Relaxed crystal structures

Pd3AuBi8 (R-3), relaxed in r2SCAN:
{"group": "R-3", "cell": {"a": 9.623, "c": 11.886}, "sites": [["Pd", "9d", 0.5, 0, 0.5], ["Au", "3b", 0, 0, 0.5], ["Bi", "6c", 0, 0, 0.1295], ["Bi", "18f", 0.0077, 0.2598, 0.6267]]}

BaPd2Ga (Pmmn), relaxed in r2SCAN:
{"group": "Pmmn", "origin": 2, "cell": {"a": 4.373, "b": 7.009, "c": 6.172}, "sites": [["Ba", "2a", 0.25, 0.25, 0.1404], ["Pd", "4e", 0.25, 0.0556, 0.6244], ["Ga", "2b", 0.25, 0.75, 0.3807]]}

SrYPd2 (P4/mmm), relaxed in r2SCAN:
{"group": "P4/mmm", "cell": {"a": 3.582, "c": 7.335}, "sites": [["Sr", "1a", 0, 0, 0], ["Y", "1b", 0, 0, 0.5], ["Pd", "2h", 0.5, 0.5, 0.2914]]}

SrYPd2 (Amm2), relaxed in r2SCAN:
{"group": "Amm2", "cell": {"a": 4.475, "b": 3.916, "c": 11.259}, "sites": [["Sr", "2a", 0, 0, 0.148], ["Y", "2b", 0.5, 0, 0.8751], ["Pd", "2a", 0, 0, 0.42], ["Pd", "2b", 0.5, 0, 0.5739]]}
